Relaxed crystal structures

OsBi2 (Pnnm), relaxed in r2SCAN:
{"group": "Pnnm", "cell": {"a": 6.213, "b": 6.977, "c": 3.355}, "sites": [["Os", "2a", 0, 0, 0], ["Bi", "4g", 0.1861, 0.3553, 0]]}

OsBi2 (Pnnm), relaxed in HSE06:
{"group": "Pnnm", "cell": {"a": 6.174, "b": 6.942, "c": 3.315}, "sites": [["Os", "2a", 0, 0, 0], ["Bi", "4g", 0.1847, 0.3552, 0]]}

FeBi2 (Pnnm), relaxed in r2SCAN:
{"group": "Pnnm", "cell": {"a": 5.928, "b": 6.878, "c": 3.714}, "sites": [["Fe", "2a", 0, 0, 0], ["Bi", "4g", 0.2043, 0.3572, 0]]}

OsAs2 (I4/mcm), relaxed in r2SCAN:
{"group": "I4/mcm", "cell": {"a": 5.841, "c": 5.752}, "sites": [["Os", "4a", 0, 0, 0.25], ["As", "8h", 0.1563, 0.6563, 0]]}

FeAs2 (I4/mcm), relaxed in r2SCAN:
{"group": "I4/mcm", "cell": {"a": 6.019, "c": 5.267}, "sites": [["Fe", "4a", 0, 0, 0.25], ["As", "8h", 0.1466, 0.6466, 0]]}

FeAs2 (I4/mcm), no spin, relaxed in r2SCAN:
{"group": "I4/mcm", "cell": {"a": 5.653, "c": 5.368}, "sites": [["Fe", "4a", 0, 0, 0.25], ["As", "8h", 0.159, 0.659, 0]]}

OsBi2 (I4/mcm), relaxed in r2SCAN:
{"group": "I4/mcm", "cell": {"a": 6.724, "c": 6.108}, "sites": [["Os", "4a", 0, 0, 0.25], ["Bi", "8h", 0.1657, 0.6657, 0]]}

FeBi2 (I4/mcm), no spin, relaxed in r2SCAN:
{"group": "I4/mcm", "cell": {"a": 6.605, "c": 5.92}, "sites": [["Fe", "4a", 0, 0, 0.25], ["Bi", "8h", 0.1693, 0.6693, 0]]}

FeBi2 (Pnnm), no spin, relaxed in r2SCAN:
{"group": "Pnnm", "cell": {"a": 6.039, "b": 6.783, "c": 3.298}, "sites": [["Fe", "2a", 0, 0, 0], ["Bi", "4g", 0.1946, 0.3519, 0]]}
